Relaxed structures: P21/c Ca3WO6(001) on C2/m AlNbO4(001)

2 cells of Ca3WO6(001) on 3 of AlNbO4(001), with [1-10] along [1-30]; the film is strained by +4.2% and +2.1% in the plane and −1.7% along its normal. The learned potential PET-MAD placed the film on the substrate, for up to three pairs of terminations. DFT then relaxed up to 6 Å on each side of the interface, with the rest of the substrate held and the rest of the film rigid, and the same atoms of each slab alone.

The interface (18 Al, 30 Ca, 18 Nb, 132 O and 10 W atoms), relaxed in r2SCAN+rVV10:
208
Lattice="-5.6323 -6.0536 0 5.6323 -6.0536 0 0 0 50.4" pbc="T T F"
O -1.879 -10.065 6.63
O 1.876 -10.065 6.63
O -0.001 -4.011 6.63
O -3.755 -7.833 6.763
O 0 -7.834 6.763
O 3.755 -7.834 6.763
O -1.877 -6.278 6.886
O 1.878 -6.278 6.886
O 0 -0.225 6.886
Al -1.877 -8.267 7.011
Al 1.878 -8.267 7.011
Al 0.001 -2.213 7.011
Nb -3.755 -5.75 7.277
Nb -0.001 -5.75 7.277
Nb 3.754 -5.75 7.277
O -1.879 -8.369 8.801
O 1.876 -8.369 8.801
O -0.001 -2.315 8.801
O -3.756 -5.618 9.066
O -0.001 -5.618 9.066
O 3.754 -5.618 9.066
Nb -1.88 -8.224 10.583
Nb 1.875 -8.224 10.583
Nb -0.003 -2.171 10.583
O -3.756 -7.699 10.782
O -0.002 -7.699 10.782
O 3.753 -7.699 10.782
Al -3.755 -5.762 10.917
Al 0 -5.762 10.917
Al 3.755 -5.762 10.917
O -1.877 -6.107 11.14
O 1.878 -6.106 11.14
O 0.001 -0.053 11.14
O -1.879 -9.992 11.171
O 1.876 -9.992 11.171
O -0.001 -3.939 11.171
O -1.877 -8.058 12.866
O 1.877 -8.058 12.866
O -3.755 -5.881 12.897
O 0 -5.881 12.897
O 3.755 -5.881 12.897
O 0 -2.005 12.866
Al -1.877 -6.231 13.108
Al 1.877 -6.231 13.108
Al 0 -0.178 13.108
O 0 -10.35 13.276
O -1.877 -4.296 13.276
O 1.877 -4.296 13.276
Nb -1.877 -9.824 13.482
Nb 1.877 -9.824 13.482
Nb 0 -3.77 13.482
O -1.877 -6.386 14.934
O 1.877 -6.386 14.934
O 0 -0.332 14.934
O -1.877 -9.683 15.27
O 1.877 -9.683 15.27
O 0 -3.629 15.27
Nb -1.877 -6.245 16.721
Nb 1.877 -6.245 16.721
Nb 0 -0.191 16.721
O -3.755 -5.719 16.928
O 0 -5.719 16.928
O 3.755 -5.719 16.928
Al -1.877 -9.837 17.096
Al 1.877 -9.837 17.096
Al 0 -3.784 17.096
O 0 -10.188 17.307
O -1.877 -8.01 17.338
O 1.877 -8.01 17.338
O -1.877 -4.134 17.307
O 1.877 -4.134 17.307
O 0 -1.957 17.338
O -1.89 -6.108 19.043
O 5.624 -6.048 18.968
O 0.002 -3.903 19.032
O -1.874 -9.947 19.09
O 1.873 -9.948 19.076
O 1.891 -6.084 19.077
Al -1.875 -4.268 19.228
Al -0.005 -10.278 19.278
Al 1.876 -4.255 19.279
O 1.877 -2.322 19.402
O -0.001 -8.343 19.496
O -1.86 -2.329 19.464
Nb 0.012 -1.774 19.535
Nb -1.891 -7.853 19.748
Nb 1.887 -7.848 19.723
O -1.836 -4.511 21.02
O -0.034 -10.398 21.143
O 1.788 -4.351 21.119
O 0.124 -1.364 21.281
O -1.976 -7.811 21.543
O 1.962 -7.785 21.508
Nb -1.865 -4.417 22.782
Nb -0.008 -10.166 22.916
Nb 1.784 -4.404 22.908
Al 0.006 -1.467 22.992
O 1.937 -9.749 23.223
O -1.491 -2.398 23.21
O -1.994 -9.838 23.408
Al 2.391 -7.885 23.439
O 2.392 -6.08 23.372
O -0.059 -4.581 23.369
O -2.259 -6.079 23.537
O 1.472 -2.347 23.507
O -0.122 -8.322 23.63
Al -2.061 -7.94 23.596
O 5.448 -5.875 23.66
O 2.541 -7.835 25.259
O -2.289 -7.924 25.411
Ca 3.545 -5.681 25.497
O 1.488 -4.687 25.737
Ca 0.541 -8.54 25.839
O -4.232 -4.764 25.789
Ca 1.131 -2.421 25.845
Ca -2.09 -5.672 25.855
O -0.225 -0.745 26.821
O -0.179 -6.709 27.022
O -0.817 -4.1 27.034
O -0.887 -10.236 27.108
Ca 3.532 -8.238 27.319
W 0.709 -11.243 27.441
W 0.808 -5.113 27.447
Ca -1.995 -8.207 27.598
O -3.318 -6.269 27.822
O 2.361 -6.174 27.825
O 1.704 -3.419 28.027
O 1.64 -9.577 28.07
O 0.138 -11.595 29.265
O 0.193 -5.357 29.263
Ca -2.087 -4.75 29.355
Ca 3.579 -4.823 29.365
Ca 0.95 -7.777 29.536
Ca 0.855 -1.764 29.543
O -1.255 -8.55 29.636
O -1.387 -2.444 29.567
O -2.88 -6.551 30.812
O 2.753 -6.551 30.812
O 2.094 -9.201 31.017
O 2.094 -3.147 31.017
W -1.944 -8.169 31.381
Ca -4.76 -5.142 31.381
Ca 0.872 -5.142 31.381
W -1.944 -2.116 31.381
O -0.352 -7.136 31.748
O -0.352 -1.083 31.748
O -1.013 -9.79 31.946
O -1.013 -3.736 31.946
O -2.584 -7.817 33.162
O 3.048 -7.817 33.162
Ca 0.814 -8.528 33.268
Ca 0.814 -2.474 33.268
Ca -1.861 -5.504 33.409
Ca 3.772 -5.504 33.409
O -4.094 -4.789 33.515
O 1.538 -4.789 33.515
O -0.032 -6.761 34.724
O -0.032 -0.707 34.724
O -0.695 -10.163 34.928
O -0.695 -4.109 34.928
Ca -1.918 -8.168 35.296
W -4.734 -5.141 35.295
W 0.898 -5.141 35.295
Ca -1.918 -2.115 35.296
O -3.138 -6.171 35.659
O 2.494 -6.171 35.659
O 1.83 -9.575 35.867
O 1.83 -3.522 35.867
O 0.257 -11.548 37.075
O 0.257 -5.495 37.075
Ca -1.976 -4.783 37.182
Ca 3.656 -4.783 37.182
Ca 0.983 -7.806 37.325
Ca 0.983 -1.753 37.325
O -1.252 -8.519 37.429
O -1.252 -2.466 37.429
O -2.83 -6.551 38.641
O 2.803 -6.551 38.641
O 2.144 -9.201 38.847
O 2.144 -3.147 38.847
Ca -4.705 -5.112 39.149
Ca 0.928 -5.112 39.149
W -1.907 -8.185 39.22
W -1.907 -2.132 39.22
O -0.323 -7.089 39.617
O -0.323 -1.035 39.617
O -0.929 -9.786 39.722
O -0.929 -3.732 39.722
O -2.48 -7.918 41.033
O 3.152 -7.918 41.033
Ca 0.8 -8.43 41.162
O -3.824 -4.734 41.195
O 1.808 -4.734 41.195
Ca 0.8 -2.377 41.162
Ca -1.634 -5.574 41.274
Ca 3.998 -5.574 41.274
O -0.429 -10.053 42.589
O -0.035 -6.622 42.638
O -0.428 -3.999 42.589
O -0.035 -0.569 42.638
W -4.445 -5.118 42.854
W 1.187 -5.118 42.854
Ca -1.929 -8.344 43.233
Ca -1.929 -2.29 43.233
O -3.115 -6.298 43.291
O 2.518 -6.298 43.291
O 1.909 -9.773 43.768
O 1.909 -3.72 43.768

The strained slab of P21/c Ca3WO6(001) alone (30 Ca, 60 O and 10 W atoms), relaxed in r2SCAN+rVV10:
100
Lattice="-5.6323 -6.0536 0 5.6323 -6.0536 0 0 0 32" pbc="T T F"
O -2.684 -7.765 6.833
O 2.949 -7.765 6.833
O -4.298 -4.776 7.107
O 1.335 -4.776 7.107
Ca 0.997 -8.521 7.192
Ca -2.192 -5.675 7.186
Ca 3.441 -5.675 7.186
Ca 0.997 -2.467 7.192
O -0.137 -6.79 8.333
O -0.137 -0.736 8.333
O -0.902 -10.239 8.532
O -0.902 -4.185 8.532
W 0.734 -11.198 8.858
Ca -1.972 -8.209 8.864
W 0.734 -5.144 8.858
Ca -1.972 -2.156 8.864
O -3.269 -6.126 9.258
O 2.363 -6.126 9.258
O 1.636 -9.485 9.376
O 1.636 -3.432 9.376
O 0.16 -11.514 10.676
O 0.16 -5.461 10.676
Ca -2.06 -4.768 10.782
Ca 3.572 -4.768 10.782
Ca 0.913 -7.781 10.933
Ca 0.913 -1.728 10.933
O -1.31 -8.517 11.017
O -1.31 -2.463 11.017
O -2.875 -6.544 12.221
O 2.758 -6.544 12.221
O 2.099 -9.194 12.427
O 2.099 -3.141 12.427
W -1.939 -8.163 12.79
Ca -4.755 -5.136 12.791
Ca 0.878 -5.136 12.791
W -1.939 -2.11 12.79
O -0.347 -7.13 13.157
O -0.347 -1.076 13.157
O -1.008 -9.784 13.356
O -1.008 -3.73 13.356
O -2.579 -7.811 14.571
O 3.053 -7.811 14.571
Ca 0.819 -8.521 14.678
Ca 0.819 -2.468 14.678
Ca -1.856 -5.498 14.819
Ca 3.777 -5.498 14.819
O -4.089 -4.782 14.925
O 1.543 -4.782 14.925
O -0.027 -6.754 16.134
O -0.027 -0.701 16.134
O -0.69 -10.156 16.338
O -0.69 -4.103 16.338
Ca -1.913 -8.162 16.706
W -4.729 -5.135 16.705
W 0.903 -5.135 16.705
Ca -1.913 -2.109 16.706
O -3.133 -6.165 17.069
O 2.499 -6.165 17.069
O 1.835 -9.569 17.277
O 1.835 -3.515 17.277
O 0.262 -11.542 18.485
O 0.262 -5.488 18.485
Ca -1.971 -4.776 18.591
Ca 3.661 -4.776 18.591
Ca 0.988 -7.8 18.735
Ca 0.988 -1.746 18.735
O -1.247 -8.513 18.839
O -1.247 -2.459 18.839
O -2.825 -6.544 20.051
O 2.808 -6.544 20.051
O 2.149 -9.194 20.256
O 2.149 -3.141 20.256
W -1.902 -8.179 20.63
Ca -4.699 -5.106 20.559
Ca 0.933 -5.106 20.559
W -1.902 -2.126 20.63
O -0.318 -7.082 21.027
O -0.318 -1.029 21.027
O -0.924 -9.779 21.132
O -0.925 -3.726 21.132
O -2.475 -7.912 22.443
O 3.158 -7.912 22.443
Ca 0.805 -8.424 22.572
O -3.819 -4.727 22.605
O 1.813 -4.727 22.605
Ca 0.805 -2.37 22.572
Ca -1.629 -5.567 22.684
Ca 4.003 -5.567 22.684
O -0.424 -10.047 23.999
O -0.03 -6.616 24.048
O -0.423 -3.993 23.999
O -0.03 -0.562 24.048
W -4.44 -5.111 24.264
W 1.192 -5.111 24.264
Ca -1.924 -8.337 24.642
Ca -1.924 -2.284 24.642
O -3.11 -6.292 24.701
O 2.523 -6.292 24.701
O 1.914 -9.767 25.177
O 1.914 -3.713 25.177

The interface (18 Al, 30 Ca, 18 Nb, 132 O and 10 W atoms), relaxed in r2SCAN+rVV10:
208
Lattice="-5.6323 -6.0536 0 5.6323 -6.0536 0 0 0 50.4" pbc="T T F"
O -1.879 -10.065 6.803
O 1.876 -10.065 6.803
O -0.001 -4.011 6.803
O -3.755 -7.833 6.936
O 0 -7.834 6.936
O 3.755 -7.834 6.936
O -1.877 -6.278 7.059
O 1.878 -6.278 7.059
O 0 -0.225 7.059
Al -1.877 -8.267 7.183
Al 1.878 -8.267 7.183
Al 0.001 -2.213 7.183
Nb -3.755 -5.75 7.45
Nb -0.001 -5.75 7.45
Nb 3.754 -5.75 7.45
O -1.879 -8.369 8.973
O 1.876 -8.369 8.973
O -0.001 -2.315 8.973
O -3.756 -5.618 9.238
O -0.001 -5.618 9.238
O 3.754 -5.618 9.238
Nb -1.88 -8.224 10.756
Nb 1.875 -8.224 10.756
Nb -0.003 -2.171 10.756
O -3.756 -7.699 10.954
O -0.002 -7.699 10.954
O 3.753 -7.699 10.954
Al -3.755 -5.762 11.089
Al 0 -5.762 11.089
Al 3.755 -5.762 11.089
O -1.879 -9.992 11.344
O 1.876 -9.992 11.344
O -1.877 -6.107 11.312
O 1.878 -6.106 11.312
O -0.001 -3.939 11.344
O 0.001 -0.053 11.312
O -1.877 -8.058 13.038
O 1.877 -8.058 13.038
O 0 -2.005 13.038
O -3.755 -5.881 13.07
O 0 -5.881 13.07
O 3.755 -5.881 13.07
Al -1.877 -6.231 13.28
Al 1.877 -6.231 13.28
Al 0 -0.178 13.28
O 0 -10.35 13.448
O -1.877 -4.296 13.448
O 1.877 -4.296 13.448
Nb -1.877 -9.824 13.655
Nb 1.877 -9.824 13.655
Nb 0 -3.77 13.655
O -1.877 -6.386 15.106
O 1.877 -6.386 15.106
O 0 -0.332 15.106
O -1.877 -9.683 15.442
O 1.877 -9.683 15.442
O 0 -3.629 15.442
Nb -1.877 -6.245 16.894
Nb 1.877 -6.245 16.894
Nb 0 -0.191 16.894
O -3.755 -5.719 17.1
O 0 -5.719 17.1
O 3.755 -5.719 17.1
Al -1.877 -9.837 17.268
Al 1.877 -9.837 17.268
Al 0 -3.784 17.268
O 0 -10.188 17.479
O -1.877 -8.01 17.51
O 1.877 -8.01 17.51
O -1.877 -4.134 17.479
O 1.877 -4.134 17.479
O 0 -1.957 17.51
O -1.871 -9.939 19.238
O 1.858 -9.945 19.178
O -1.837 -6.103 19.184
O 1.893 -6.059 19.159
O 0.006 -3.901 19.274
O -0.01 -0.034 19.276
Al -1.903 -4.269 19.397
Al -0.004 -10.304 19.487
O 0.012 -8.36 19.547
Al 1.904 -4.231 19.453
O -1.885 -2.342 19.643
Nb 1.871 -7.837 19.724
O 1.891 -2.283 19.684
Nb -1.839 -7.84 19.892
Nb 0.001 -1.806 19.884
O -2.266 -4.572 21.139
O 0 -10.341 21.335
O 2.045 -4.361 21.285
O 1.784 -7.514 21.497
O -1.624 -7.707 21.673
O -0.059 -1.786 21.684
O -0.13 -4.357 22.834
Nb -1.999 -4.523 22.881
Nb 1.783 -4.192 23.044
Nb -0.057 -10.496 23.155
Al 1.955 -7.596 23.215
O 4.782 -6.079 23.404
O -2.187 -2.534 23.364
O -1.994 -9.545 23.483
O -3.879 -4.66 23.54
Al -0.517 -1.757 23.52
O 0.442 -8.365 23.749
Al -1.344 -7.863 23.666
O -1.872 -6.209 23.747
O 2.047 -5.919 23.798
O 1.074 -2.537 24.035
O -0.27 -10.388 25.344
O -0.864 -1.646 25.417
O -1.211 -7.887 25.6
Ca 3.524 -5.671 25.642
O -0.5 -4.31 25.688
Ca -2.409 -5.716 25.89
W 0.405 -8.801 26.128
W 0.511 -2.8 26.077
O 2.043 -3.888 26.317
O 1.956 -9.85 26.432
O 1.482 -7.285 26.362
O -4.085 -7.269 26.595
Ca 3.26 -8.4 27.736
O -0.243 -9.101 27.786
Ca -2.449 -8.392 27.79
Ca 0.651 -5.43 27.804
O -0.142 -2.926 27.812
O 3.985 -6.074 27.947
O -1.598 -6.098 28.009
Ca -4.998 -5.515 27.956
O -3.16 -4.142 29.24
O 2.462 -4.151 29.252
O 1.836 -6.831 29.391
O -3.794 -6.814 29.474
W -2.198 -5.756 29.792
W 3.413 -5.766 29.768
Ca 0.616 -8.81 29.854
Ca 0.601 -2.764 29.872
O -0.605 -10.812 30.117
O -0.614 -4.732 30.174
O -1.262 -7.371 30.367
O 4.371 -7.371 30.367
O -2.835 -5.399 31.576
O 2.798 -5.399 31.576
Ca -5.068 -6.11 31.682
Ca 0.564 -6.11 31.682
Ca -2.109 -9.14 31.826
Ca -2.109 -3.087 31.826
O 1.288 -8.428 31.93
O 1.288 -2.374 31.93
O -0.289 -10.396 33.141
O -0.289 -4.343 33.141
O -0.948 -7.746 33.347
O -0.948 -1.693 33.347
W 0.646 -8.777 33.71
Ca -2.17 -5.751 33.711
Ca 3.463 -5.751 33.711
W 0.646 -2.724 33.71
O -3.394 -3.757 34.077
O 2.238 -3.757 34.077
O -4.055 -7.157 34.276
O 1.577 -7.157 34.276
O 0.006 -9.13 35.491
O 0.006 -3.076 35.491
Ca -2.228 -8.419 35.598
Ca 3.404 -8.419 35.598
Ca -4.903 -5.389 35.738
Ca 0.73 -5.389 35.738
O -1.504 -6.104 35.844
O 4.129 -6.104 35.844
O -3.074 -4.132 37.054
O 2.558 -4.132 37.054
O -3.737 -6.784 37.258
O 1.895 -6.784 37.258
Ca 0.672 -8.778 37.626
W -2.144 -5.752 37.625
W 3.488 -5.752 37.625
Ca 0.672 -2.725 37.626
O -0.548 -10.776 37.988
O -0.548 -4.722 37.988
O -1.212 -7.371 38.197
O -1.212 -1.318 38.197
O -2.773 -5.392 39.395
O 2.859 -5.392 39.395
Ca -4.997 -6.134 39.494
Ca 0.635 -6.134 39.494
Ca -2.02 -9.146 39.64
Ca -2.02 -3.093 39.64
O 1.387 -8.453 39.738
O 1.387 -2.399 39.738
O -0.083 -10.486 41.051
O -0.083 -4.433 41.051
O -0.811 -7.786 41.166
O -0.811 -1.732 41.166
W 0.822 -8.768 41.559
Ca -2.113 -5.707 41.551
Ca 3.519 -5.707 41.551
W 0.822 -2.714 41.559
O -3.174 -3.675 41.871
O 2.458 -3.675 41.871
O -3.946 -7.119 42.073
O 1.687 -7.119 42.073
Ca 0.55 -11.449 43.218
Ca -1.879 -8.247 43.235
Ca 0.55 -5.396 43.218
Ca -1.879 -2.194 43.235
O 0.239 -9.132 43.315
O 0.239 -3.078 43.315
O -1.407 -6.143 43.594
O 4.225 -6.143 43.594

The strained slab of P21/c Ca3WO6(001) alone (30 Ca, 60 O and 10 W atoms), relaxed in r2SCAN+rVV10:
100
Lattice="-5.6323 -6.0536 0 5.6323 -6.0536 0 0 0 32" pbc="T T F"
O -0.381 -10.189 6.836
O -0.382 -4.139 6.844
O -0.981 -7.611 7.333
O -0.98 -1.557 7.329
Ca -2.177 -5.582 7.369
Ca 3.46 -5.58 7.367
W 0.35 -8.799 7.754
W 0.351 -2.745 7.755
O 1.963 -9.915 8.013
O -4.058 -7.293 7.976
O 1.574 -7.295 7.974
O 1.965 -3.86 8.01
Ca -2.452 -8.341 9.324
Ca 3.18 -8.342 9.323
O -0.263 -9.183 9.415
O -0.262 -3.126 9.416
Ca -4.894 -5.475 9.461
Ca 0.738 -5.475 9.456
O -1.613 -5.987 9.567
O 4.019 -5.988 9.566
O -3.172 -4.131 10.875
O 2.46 -4.131 10.874
O -3.771 -6.827 10.995
O 1.861 -6.827 10.994
W -2.188 -5.73 11.383
W 3.444 -5.73 11.382
Ca 0.61 -8.803 11.459
Ca 0.611 -2.749 11.459
O -0.604 -10.783 11.776
O -0.605 -4.729 11.777
O -1.26 -7.358 11.962
O 4.372 -7.358 11.962
O -2.833 -5.385 13.17
O 2.799 -5.385 13.17
Ca -5.066 -6.097 13.277
Ca 0.566 -6.097 13.277
Ca -2.108 -9.127 13.421
Ca -2.108 -3.073 13.421
O 1.29 -8.414 13.524
O 1.29 -2.361 13.524
O -0.288 -10.383 14.736
O -0.288 -4.329 14.736
O -0.946 -7.733 14.942
O -0.946 -1.679 14.942
W 0.648 -8.764 15.305
Ca -2.168 -5.738 15.306
Ca 3.464 -5.738 15.306
W 0.648 -2.71 15.305
O -3.393 -3.743 15.672
O 2.24 -3.743 15.672
O -4.053 -7.143 15.871
O 1.579 -7.143 15.871
O 0.007 -9.116 17.086
O 0.007 -3.062 17.086
Ca -2.227 -8.405 17.193
Ca 3.405 -8.405 17.193
Ca -4.901 -5.375 17.333
Ca 0.731 -5.375 17.333
O -1.502 -6.091 17.439
O 4.13 -6.091 17.439
O -3.073 -4.119 18.649
O 2.56 -4.119 18.649
O -3.735 -6.771 18.853
O 1.897 -6.771 18.853
Ca 0.674 -8.765 19.221
W -2.143 -5.739 19.22
W 3.49 -5.739 19.22
Ca 0.674 -2.711 19.221
O -0.547 -10.762 19.583
O -0.547 -4.708 19.583
O -1.21 -7.358 19.791
O -1.21 -1.304 19.791
O -2.772 -5.378 20.99
O 2.861 -5.378 20.99
Ca -4.995 -6.12 21.089
Ca 0.637 -6.12 21.089
Ca -2.018 -9.133 21.235
Ca -2.018 -3.079 21.235
O 1.388 -8.439 21.333
O 1.388 -2.386 21.333
O -0.082 -10.473 22.646
O -0.081 -4.419 22.646
O -0.81 -7.772 22.761
O -0.81 -1.718 22.761
Ca -2.112 -5.693 23.145
Ca 3.521 -5.693 23.145
W 0.824 -8.754 23.154
W 0.824 -2.701 23.154
O -3.173 -3.661 23.466
O 2.459 -3.661 23.466
O -3.944 -7.106 23.668
O 1.688 -7.106 23.668
Ca 0.552 -11.436 24.813
Ca -1.878 -8.234 24.83
Ca 0.552 -5.382 24.813
Ca -1.878 -2.18 24.83
O 0.241 -9.118 24.91
O 0.241 -3.064 24.91
O -1.405 -6.13 25.189
O 4.227 -6.13 25.189
